Relaxed crystal structures

Ce2MgSi2 (P4/mbm), relaxed in r2SCAN:
{"group": "P4/mbm", "cell": {"a": 7.401, "c": 4.393}, "sites": [["Ce", "4g", 0.1796, 0.6796, 0], ["Mg", "2b", 0, 0, 0.5], ["Si", "4h", 0.3856, 0.8856, 0.5]]}
